Relaxed structures from a DFT study of Sb on B's site at the coherent twin boundary on (111) in BN (F-43m)

They can include metastable forms and reference structures, such as a clean host or a free molecule. Learned potentials proposed many of the starting structures, and made any amorphous part.

A guest at one site (B191N192Sb), relaxed in r2SCAN:
384
Lattice="7.6573 -4.4209 0 0 8.8419 0 0 0 33.382" pbc="T T T"
N 3.815 -2.189 1.491
N 6.381 -2.195 1.506
N 0.001 0.012 1.51
N 2.556 0.016 1.501
N 5.107 0.013 1.511
N 1.28 2.226 1.506
N 3.845 2.232 1.491
N 6.385 2.221 1.504
N 0.001 4.43 1.51
N 2.554 4.434 1.511
N 5.104 4.437 1.501
N 1.275 6.642 1.504
B 5.083 -2.918 2
B 1.28 -0.728 2.02
B 3.826 -0.719 2.025
B 6.381 -0.726 2.033
B 0.001 1.487 2.032
B 2.577 1.503 2
B 5.114 1.488 2.025
B 1.279 3.695 2.033
B 3.835 3.702 2.025
B 6.381 3.693 2.02
B 0.001 5.9 2.024
B 2.546 5.909 2.025
N 5.056 -2.905 3.527
N 2.604 1.516 3.527
N 1.287 -0.732 3.581
N 3.826 -0.715 3.595
N 6.379 -0.726 3.6
N 0.001 1.483 3.604
N 5.121 1.486 3.593
N 1.281 3.695 3.6
N 3.835 3.706 3.595
N 6.373 3.689 3.581
N 0.001 5.894 3.585
N 2.539 5.907 3.593
B 1.373 0.762 4.035
B 6.287 5.183 4.035
B 2.555 -1.465 4.119
B 5.091 -1.45 4.112
B 6.387 0.741 4.124
B 3.858 0.758 4.109
B 0.001 2.962 4.125
B 2.569 2.971 4.112
B 5.105 2.956 4.119
B 1.274 5.162 4.124
B 3.803 5.179 4.109
B 0.001 7.357 4.091
N 1.643 0.821 5.49
N 6.017 5.242 5.49
N 2.56 -1.474 5.696
N 5.08 -1.437 5.698
N 6.388 0.727 5.706
N 3.912 0.751 5.699
N 5.1 2.947 5.696
N 0.001 2.969 5.682
N 2.58 2.984 5.698
N 1.272 5.148 5.706
N 3.749 5.172 5.699
N 0.001 7.241 5.655
B 6.347 -2.179 6.217
B 2.671 0.004 6.181
B 5.128 0.008 6.228
B 1.313 2.242 6.217
B 3.845 2.215 6.229
B 6.366 2.178 6.234
B 0.001 4.423 6.226
B 2.532 4.429 6.228
B 4.989 4.425 6.181
B 1.295 6.599 6.234
B 3.816 6.636 6.229
Sb 0.001 0.268 6.331
N 6.361 -2.212 7.83
N 2.546 -0.004 7.803
N 5.105 -0.008 7.807
N 1.299 2.209 7.83
N 3.836 2.204 7.805
N 6.378 2.187 7.822
N 0.001 4.406 7.809
N 2.555 4.413 7.807
N 5.115 4.416 7.803
N 1.282 6.608 7.822
N 3.824 6.624 7.805
N 0.001 8.709 8.222
B 3.83 -0.746 8.334
B 6.374 -0.745 8.347
B 2.56 1.468 8.345
B 5.102 1.454 8.34
B 1.286 3.676 8.347
B 3.83 3.675 8.334
B 0.001 5.871 8.348
B 2.558 5.875 8.34
B 5.1 5.889 8.345
B 0.001 1.475 8.42
B 6.354 3.621 8.457
B 1.306 8.042 8.457
N 3.836 -0.752 9.922
N 6.383 -0.745 9.928
N 2.554 1.456 9.93
N 5.101 1.454 9.925
N 1.277 3.676 9.928
N 3.824 3.669 9.922
N 0.001 5.884 9.931
N 2.559 5.875 9.925
N 5.106 5.877 9.93
N 0.001 1.481 9.982
N 6.339 3.648 10.004
N 1.321 8.069 10.004
B 5.107 -0.015 10.449
B 3.827 2.195 10.449
B 2.553 4.406 10.449
B 3.833 6.616 10.449
B 6.379 -2.216 10.468
B 2.573 -0.017 10.476
B 1.282 2.205 10.468
B 6.371 2.184 10.478
B 0.001 4.41 10.452
B 5.087 4.404 10.476
B 1.29 6.605 10.478
B 0.001 8.823 10.493
N 6.377 -2.22 12.024
N 2.564 -0.009 12.03
N 5.106 -0.013 12.015
N 1.283 2.201 12.024
N 3.831 2.199 12.015
N 6.381 2.188 12.03
N 0.001 4.407 12.017
N 2.554 4.408 12.015
N 5.096 4.412 12.03
N 1.279 6.609 12.03
N 3.829 6.62 12.015
N 0.001 8.827 12.036
B 5.104 -1.484 12.538
B 1.283 0.727 12.545
B 3.834 0.727 12.541
B 6.382 0.72 12.542
B 0.001 2.936 12.539
B 2.557 2.937 12.538
B 5.104 2.934 12.542
B 1.278 5.14 12.542
B 3.826 5.148 12.541
B 6.378 5.148 12.545
B 0.001 7.349 12.547
B 2.557 7.355 12.542
N 5.104 -1.484 14.099
N 1.279 0.727 14.102
N 3.833 0.728 14.1
N 6.383 0.723 14.101
N 0.001 2.936 14.099
N 2.556 2.937 14.099
N 5.106 2.936 14.1
N 1.278 5.144 14.101
N 3.827 5.149 14.1
N 6.381 5.148 14.102
N 0.001 7.355 14.102
N 2.555 7.357 14.1
B 3.831 -0.746 14.618
B 6.382 -0.748 14.618
B 0.001 1.464 14.618
B 2.556 1.465 14.618
B 5.107 1.463 14.619
B 1.278 3.673 14.618
B 3.83 3.675 14.618
B 6.382 3.674 14.619
B 0.001 5.882 14.619
B 2.553 5.884 14.619
B 5.104 5.886 14.618
B 1.278 8.095 14.619
N 3.83 -0.745 16.177
N 6.382 -0.746 16.177
N 0.001 1.465 16.177
N 2.555 1.466 16.177
N 5.107 1.465 16.177
N 1.278 3.675 16.177
N 3.83 3.676 16.177
N 6.382 3.676 16.177
N 0.001 5.885 16.177
N 2.553 5.886 16.177
N 5.106 5.887 16.177
N 1.278 8.097 16.177
B 6.382 -2.218 16.695
B 2.554 -0.007 16.695
B 5.106 -0.008 16.695
B 1.278 2.203 16.695
B 3.83 2.203 16.695
B 6.383 2.203 16.696
B 0.001 4.413 16.695
B 2.554 4.413 16.695
B 5.106 4.413 16.695
B 1.278 6.623 16.696
B 3.83 6.624 16.695
B 0.001 8.834 16.695
N 6.382 -2.216 18.254
N 2.554 -0.006 18.254
N 5.106 -0.006 18.254
N 1.278 2.205 18.254
N 3.83 2.205 18.254
N 6.383 2.205 18.254
N 0.001 4.415 18.254
N 2.554 4.415 18.254
N 5.106 4.415 18.254
N 1.278 6.626 18.254
N 3.83 6.626 18.254
N 0.001 8.836 18.254
B 5.106 -1.479 18.772
B 1.278 0.732 18.772
B 3.83 0.732 18.772
B 6.383 0.732 18.772
B 0.001 2.942 18.772
B 2.554 2.942 18.772
B 5.106 2.942 18.772
B 1.278 5.152 18.772
B 3.83 5.153 18.772
B 6.383 5.153 18.772
B 0.001 7.363 18.772
B 2.554 7.363 18.772
N 5.106 -1.477 20.33
N 1.278 0.734 20.33
N 3.83 0.734 20.33
N 6.383 0.734 20.33
N 0.001 2.944 20.33
N 2.554 2.944 20.33
N 5.106 2.944 20.33
N 1.278 5.154 20.33
N 3.83 5.154 20.33
N 6.383 5.154 20.33
N 0.001 7.365 20.331
N 2.554 7.365 20.33
B 3.83 -0.739 20.849
B 6.383 -0.74 20.849
B 0.001 1.471 20.849
B 2.554 1.471 20.849
B 5.106 1.471 20.849
B 1.278 3.681 20.849
B 3.83 3.681 20.849
B 6.383 3.681 20.849
B 0.001 5.892 20.849
B 2.554 5.892 20.849
B 5.106 5.892 20.849
B 1.278 8.102 20.849
N 5.106 -2.948 22.407
N 1.278 -0.738 22.407
N 3.83 -0.738 22.407
N 6.383 -0.738 22.407
N 0.001 1.473 22.407
N 2.554 1.473 22.407
N 5.106 1.473 22.407
N 1.278 3.683 22.407
N 3.83 3.683 22.407
N 6.383 3.683 22.407
N 0.001 5.894 22.407
N 2.554 5.894 22.407
B 3.83 -2.211 22.925
B 6.383 -2.211 22.925
B 0.001 0 22.925
B 2.554 0 22.925
B 5.106 0 22.925
B 1.278 2.21 22.925
B 3.83 2.21 22.925
B 6.383 2.21 22.925
B 0.001 4.421 22.925
B 2.554 4.421 22.925
B 5.106 4.421 22.925
B 1.278 6.631 22.925
N 3.83 -2.209 24.483
N 6.383 -2.209 24.483
N 0.001 0.002 24.483
N 2.554 0.002 24.483
N 5.106 0.002 24.483
N 1.278 2.212 24.483
N 3.83 2.212 24.483
N 6.383 2.212 24.483
N 0.001 4.423 24.483
N 2.554 4.423 24.483
N 5.106 4.423 24.483
N 1.278 6.633 24.483
B 6.383 -3.682 25.006
B 2.554 -1.471 25.006
B 5.106 -1.471 25.006
B 1.278 0.739 25.006
B 3.83 0.739 25.006
B 6.383 0.739 25.006
B 0.001 2.95 25.006
B 2.554 2.95 25.006
B 5.106 2.95 25.006
B 1.278 5.16 25.006
B 3.83 5.16 25.006
B 0.001 7.371 25.006
N 6.383 -3.68 26.577
N 2.554 -1.469 26.577
N 5.106 -1.469 26.577
N 1.278 0.741 26.577
N 3.83 0.741 26.577
N 6.383 0.741 26.577
N 0.001 2.952 26.577
N 2.554 2.952 26.577
N 5.106 2.952 26.577
N 1.278 5.162 26.577
N 3.83 5.162 26.577
N 0.001 7.373 26.577
B 3.83 -2.205 27.098
B 6.383 -2.205 27.098
B 0.001 0.005 27.098
B 2.554 0.005 27.098
B 5.106 0.005 27.098
B 1.278 2.216 27.098
B 3.83 2.215 27.098
B 6.383 2.216 27.098
B 0.001 4.426 27.098
B 2.554 4.426 27.098
B 5.106 4.426 27.098
B 1.278 6.636 27.098
N 3.83 -2.204 28.656
N 6.383 -2.203 28.656
N 0.001 0.007 28.655
N 2.554 0.007 28.655
N 5.106 0.007 28.655
N 1.278 2.218 28.656
N 3.83 2.217 28.656
N 6.383 2.218 28.655
N 0.001 4.428 28.656
N 2.554 4.428 28.655
N 5.106 4.428 28.655
N 1.277 6.638 28.655
B 5.106 -2.94 29.174
B 1.277 -0.729 29.173
B 3.83 -0.729 29.174
B 6.383 -0.729 29.174
B 0.001 1.481 29.174
B 2.554 1.481 29.174
B 5.107 1.481 29.174
B 1.278 3.692 29.174
B 3.83 3.692 29.174
B 6.383 3.692 29.173
B 0.001 5.902 29.174
B 2.554 5.902 29.174
N 5.106 -2.938 30.733
N 1.277 -0.727 30.731
N 3.83 -0.727 30.732
N 6.383 -0.727 30.733
N 0.001 1.483 30.733
N 2.554 1.483 30.733
N 5.107 1.483 30.732
N 1.278 3.693 30.733
N 3.83 3.694 30.732
N 6.383 3.694 30.731
N 0.001 5.904 30.733
N 2.553 5.904 30.732
B 2.552 -1.463 31.248
B 5.108 2.958 31.248
B 6.383 -3.674 31.251
B 5.106 -1.463 31.251
B 1.277 0.747 31.251
B 3.831 0.747 31.251
B 6.383 0.746 31.251
B 0.001 2.957 31.251
B 2.554 2.958 31.251
B 1.277 5.167 31.251
B 3.829 5.168 31.251
B 0.001 7.379 31.25
N 6.383 -3.672 32.811
N 2.55 -1.461 32.804
N 5.105 -1.461 32.81
N 1.277 0.749 32.811
N 3.832 0.749 32.809
N 6.383 0.747 32.811
N 0.001 2.959 32.81
N 2.555 2.96 32.81
N 5.11 2.96 32.804
N 1.277 5.168 32.811
N 3.828 5.17 32.809
N 0.001 7.38 32.81
B 3.823 -2.195 33.322
B 6.383 -2.197 33.329
B 0.001 0.013 33.33
B 2.554 0.013 33.326
B 5.106 0.012 33.33
B 1.277 2.224 33.329
B 3.838 2.226 33.322
B 6.384 2.221 33.326
B 0.001 4.431 33.331
B 2.554 4.433 33.33
B 5.106 4.434 33.326
B 1.276 6.642 33.326

A guest at one site (B191N192Sb), relaxed in r2SCAN:
384
Lattice="7.6573 -4.4209 0 0 8.8419 0 0 0 33.382" pbc="T T T"
N 6.367 -2.218 1.502
N 2.543 -0.003 1.505
N 5.094 -0.007 1.512
N 7.647 -0.024 1.492
N 1.27 2.202 1.505
N 3.822 2.205 1.511
N 6.369 2.2 1.507
N 2.542 4.413 1.512
N 5.091 4.414 1.507
N 7.647 4.414 1.511
N 1.264 6.621 1.502
N 3.804 6.633 1.492
B 7.65 -2.951 2.021
B 6.369 -0.75 2.026
B 3.814 -0.738 2.026
B 7.644 1.438 2.001
B 2.549 1.471 2.025
B 5.097 1.466 2.034
B 1.269 3.67 2.026
B 3.819 3.679 2.034
B 6.37 3.677 2.033
B 2.536 5.889 2.026
B 5.068 5.9 2.001
B 1.27 8.098 2.021
N 7.647 1.408 3.528
N 5.044 5.916 3.528
N 7.649 -2.942 3.582
N 6.366 -0.752 3.596
N 3.811 -0.731 3.594
N 2.554 1.473 3.586
N 5.098 1.465 3.601
N 1.273 3.665 3.594
N 3.819 3.681 3.601
N 6.374 3.679 3.605
N 2.532 5.887 3.596
N 1.278 8.094 3.582
B 6.312 -3.615 4.036
B 0.027 7.272 4.036
B 5.073 -1.461 4.11
B 7.65 -1.477 4.12
B 1.287 0.742 4.092
B 3.824 0.738 4.125
B 6.369 0.711 4.113
B 2.552 2.941 4.125
B 5.093 2.939 4.126
B 1.272 5.123 4.11
B 3.801 5.158 4.113
B 2.547 7.362 4.12
N 6.126 -3.41 5.491
N 0.111 7.009 5.491
N 7.655 -1.469 5.697
N 5.053 -1.411 5.7
N 3.835 0.746 5.707
N 6.363 0.696 5.699
N 1.387 0.8 5.656
N 2.564 2.947 5.707
N 5.087 2.936 5.683
N 1.305 5.079 5.7
N 3.785 5.161 5.699
N 2.556 7.362 5.697
B 3.818 -2.201 6.23
B 6.32 -2.111 6.182
B 2.59 0.001 6.235
B 5.088 0.014 6.229
B 1.296 2.241 6.235
B 3.827 2.209 6.227
B 6.373 2.164 6.218
B 0.004 4.405 6.23
B 2.557 4.397 6.229
B 5.061 4.435 6.217
B 1.333 6.527 6.182
Sb 7.426 4.286 6.332
N 3.833 -2.203 7.806
N 6.39 -2.216 7.804
N 2.576 0.007 7.823
N 5.113 0.002 7.808
N 1.295 2.225 7.823
N 3.843 2.218 7.81
N 6.394 2.192 7.831
N 0.01 4.419 7.806
N 2.56 4.425 7.808
N 5.097 4.439 7.831
N 1.277 6.64 7.804
N 0.116 0.066 8.223
B 5.108 -2.94 8.346
B 3.848 -0.731 8.341
B 6.39 -0.733 8.335
B 2.573 1.485 8.349
B 5.117 1.47 8.348
B 1.292 3.697 8.341
B 3.832 3.695 8.348
B 0.009 5.892 8.346
B 2.561 5.898 8.335
B 6.381 3.683 8.421
B 1.346 -0.731 8.458
B 0.041 1.53 8.458
N 5.121 -2.939 9.931
N 3.849 -0.732 9.926
N 6.392 -0.724 9.923
N 2.562 1.478 9.932
N 5.113 1.478 9.929
N 1.291 3.698 9.926
N 3.837 3.688 9.929
N 0.016 5.903 9.931
N 2.569 5.896 9.923
N 1.33 -0.757 10.005
N 0.011 1.529 10.005
N 6.375 3.68 9.983
B 3.844 -2.206 10.45
B 5.118 0.007 10.45
B 0.013 4.431 10.45
B 2.566 4.427 10.45
B 6.387 -2.186 10.478
B 0.017 0.009 10.494
B 2.582 0.002 10.479
B 1.294 2.234 10.479
B 3.839 2.215 10.453
B 6.389 2.209 10.469
B 5.108 4.427 10.469
B 1.301 6.623 10.477
N 3.839 -2.204 12.016
N 6.384 -2.198 12.031
N 0.013 0.007 12.037
N 2.574 0.009 12.031
N 5.117 0.006 12.016
N 1.296 2.223 12.031
N 3.842 2.217 12.018
N 6.393 2.21 12.025
N 0.011 4.425 12.016
N 2.565 4.427 12.016
N 5.111 4.43 12.025
N 1.29 6.626 12.031
B 6.388 -3.675 12.546
B 2.566 -1.47 12.543
B 5.112 -1.465 12.542
B 1.293 0.746 12.548
B 3.845 0.745 12.543
B 6.393 0.739 12.539
B 0.011 2.956 12.543
B 2.568 2.956 12.543
B 5.115 2.952 12.54
B 1.288 5.159 12.542
B 3.837 5.165 12.539
B 0.012 7.369 12.546
N 6.389 -3.678 14.103
N 2.563 -1.469 14.101
N 5.112 -1.467 14.101
N 1.288 0.743 14.103
N 3.841 0.743 14.102
N 6.391 0.74 14.1
N 0.01 2.953 14.101
N 2.565 2.954 14.102
N 5.115 2.952 14.1
N 1.286 5.159 14.101
N 3.837 5.164 14.1
N 0.01 7.371 14.103
B 5.112 -2.942 14.619
B 1.286 -0.733 14.62
B 3.838 -0.731 14.62
B 6.39 -0.732 14.619
B 0.009 1.479 14.62
B 2.564 1.479 14.62
B 5.116 1.478 14.619
B 1.286 3.688 14.62
B 3.839 3.69 14.619
B 6.39 3.688 14.619
B 0.01 5.897 14.619
B 2.561 5.898 14.619
N 5.112 -2.943 16.178
N 1.284 -0.733 16.178
N 3.836 -0.733 16.179
N 6.389 -0.733 16.178
N 0.008 1.477 16.178
N 2.561 1.478 16.178
N 5.114 1.477 16.178
N 1.284 3.687 16.179
N 3.837 3.688 16.178
N 6.389 3.688 16.178
N 0.008 5.897 16.178
N 2.56 5.898 16.178
B 3.836 -2.207 16.696
B 6.388 -2.207 16.696
B 0.007 0.003 16.696
B 2.56 0.003 16.697
B 5.112 0.003 16.696
B 1.284 2.214 16.697
B 3.837 2.214 16.696
B 6.389 2.214 16.696
B 0.007 4.424 16.696
B 2.56 4.424 16.696
B 5.112 4.424 16.696
B 1.284 6.634 16.696
N 3.834 -2.208 18.255
N 6.387 -2.208 18.255
N 0.006 0.002 18.255
N 2.558 0.002 18.255
N 5.111 0.002 18.255
N 1.282 2.213 18.255
N 3.835 2.213 18.255
N 6.387 2.213 18.255
N 0.006 4.423 18.255
N 2.558 4.423 18.255
N 5.111 4.423 18.255
N 1.282 6.634 18.255
B 6.386 -3.682 18.773
B 2.558 -1.472 18.773
B 5.11 -1.472 18.773
B 1.281 0.739 18.773
B 3.834 0.739 18.773
B 6.386 0.739 18.773
B 0.005 2.949 18.773
B 2.558 2.949 18.773
B 5.11 2.949 18.773
B 1.281 5.16 18.773
B 3.834 5.16 18.773
B 0.005 7.37 18.773
N 6.385 -3.683 20.332
N 2.556 -1.473 20.332
N 5.108 -1.473 20.332
N 1.28 0.738 20.332
N 3.832 0.738 20.332
N 6.385 0.738 20.332
N 0.004 2.948 20.332
N 2.556 2.948 20.332
N 5.109 2.948 20.332
N 1.28 5.159 20.332
N 3.832 5.159 20.332
N 0.004 7.369 20.332
B 5.108 -2.947 20.85
B 1.279 -0.736 20.85
B 3.832 -0.736 20.85
B 6.384 -0.736 20.85
B 0.003 1.474 20.85
B 2.556 1.474 20.85
B 5.108 1.474 20.85
B 1.279 3.685 20.85
B 3.832 3.685 20.85
B 6.384 3.685 20.85
B 0.003 5.895 20.85
B 2.556 5.895 20.85
N 5.106 -2.948 22.408
N 1.278 -0.737 22.408
N 3.83 -0.737 22.408
N 6.383 -0.737 22.408
N 0.001 1.473 22.408
N 2.554 1.473 22.408
N 5.106 1.473 22.408
N 1.278 3.684 22.408
N 3.83 3.684 22.408
N 6.383 3.684 22.408
N 0.001 5.894 22.408
N 2.554 5.894 22.408
B 3.83 -2.211 22.926
B 6.382 -2.211 22.926
B 0.001 -0.001 22.926
B 2.553 -0.001 22.926
B 5.106 -0.001 22.926
B 1.277 2.21 22.926
B 3.83 2.21 22.926
B 6.382 2.21 22.926
B 0.001 4.42 22.926
B 2.553 4.42 22.926
B 5.106 4.42 22.926
B 1.277 6.631 22.926
N 6.38 -2.212 24.484
N 2.552 -0.002 24.484
N 5.104 -0.002 24.484
N 1.275 2.209 24.484
N 3.828 2.209 24.484
N 6.38 2.209 24.484
N -0.001 4.419 24.484
N 2.552 4.419 24.484
N 5.104 4.419 24.484
N 1.275 6.63 24.484
N 3.828 6.63 24.484
N -0.001 8.84 24.484
B 5.104 -1.475 25.007
B 7.656 -1.475 25.007
B 1.275 0.735 25.007
B 3.827 0.735 25.007
B 6.38 0.735 25.007
B 2.551 2.945 25.007
B 5.104 2.945 25.007
B 7.656 2.945 25.007
B 1.275 5.156 25.007
B 3.827 5.156 25.007
B 6.38 5.156 25.007
B 2.551 7.366 25.007
N 5.102 -1.476 26.578
N 7.654 -1.477 26.578
N 1.273 0.734 26.578
N 3.826 0.734 26.578
N 6.378 0.734 26.578
N 2.549 2.944 26.578
N 5.102 2.944 26.578
N 7.654 2.944 26.578
N 1.273 5.155 26.578
N 3.826 5.155 26.578
N 6.378 5.155 26.578
N 2.549 7.365 26.578
B 6.377 -2.214 27.099
B 2.549 -0.003 27.099
B 5.101 -0.003 27.099
B 7.654 -0.003 27.099
B 1.273 2.207 27.099
B 3.825 2.207 27.099
B 6.377 2.207 27.099
B 2.549 4.418 27.099
B 5.101 4.418 27.099
B 7.654 4.418 27.099
B 1.273 6.628 27.099
B 3.825 6.628 27.099
N 6.376 -2.215 28.656
N 2.547 -0.004 28.656
N 5.1 -0.004 28.656
N 7.652 -0.004 28.657
N 1.271 2.206 28.656
N 3.823 2.206 28.657
N 6.376 2.206 28.657
N 2.547 4.417 28.656
N 5.1 4.417 28.657
N 7.652 4.417 28.656
N 1.271 6.627 28.656
N 3.823 6.627 28.657
B 7.651 -2.952 29.174
B 3.823 -0.741 29.175
B 6.375 -0.741 29.175
B 2.547 1.469 29.175
B 5.099 1.469 29.175
B 7.652 1.469 29.175
B 1.271 3.679 29.175
B 3.823 3.68 29.175
B 6.375 3.68 29.175
B 2.547 5.89 29.175
B 5.099 5.89 29.175
B 1.27 8.101 29.174
N 7.65 -2.954 30.732
N 3.821 -0.741 30.733
N 6.374 -0.742 30.733
N 2.545 1.468 30.734
N 5.098 1.468 30.734
N 7.65 1.468 30.734
N 1.269 3.678 30.733
N 3.821 3.679 30.734
N 6.373 3.679 30.734
N 2.545 5.889 30.733
N 5.097 5.889 30.734
N 1.268 8.1 30.732
B 7.65 -1.481 31.249
B 2.543 7.364 31.249
B 5.097 -1.479 31.252
B 1.268 0.731 31.251
B 3.821 0.732 31.252
B 6.373 0.731 31.252
B 2.545 2.942 31.252
B 5.097 2.942 31.252
B 7.649 2.942 31.252
B 1.269 5.152 31.252
B 3.82 5.152 31.252
B 6.373 5.152 31.252
N 5.094 -1.479 32.81
N 7.649 -1.484 32.805
N 1.267 0.73 32.811
N 3.82 0.731 32.812
N 6.372 0.729 32.811
N 2.544 2.941 32.812
N 5.095 2.941 32.811
N 7.647 2.941 32.812
N 1.267 5.15 32.81
N 3.818 5.152 32.811
N 6.371 5.15 32.812
N 2.54 7.364 32.805
B 6.371 -2.217 33.327
B 2.543 -0.005 33.327
B 5.095 -0.006 33.331
B 7.648 -0.015 33.323
B 1.268 2.203 33.327
B 3.821 2.205 33.332
B 6.37 2.204 33.33
B 2.543 4.414 33.331
B 5.094 4.413 33.33
B 7.647 4.414 33.331
B 1.266 6.624 33.327
B 3.812 6.629 33.323
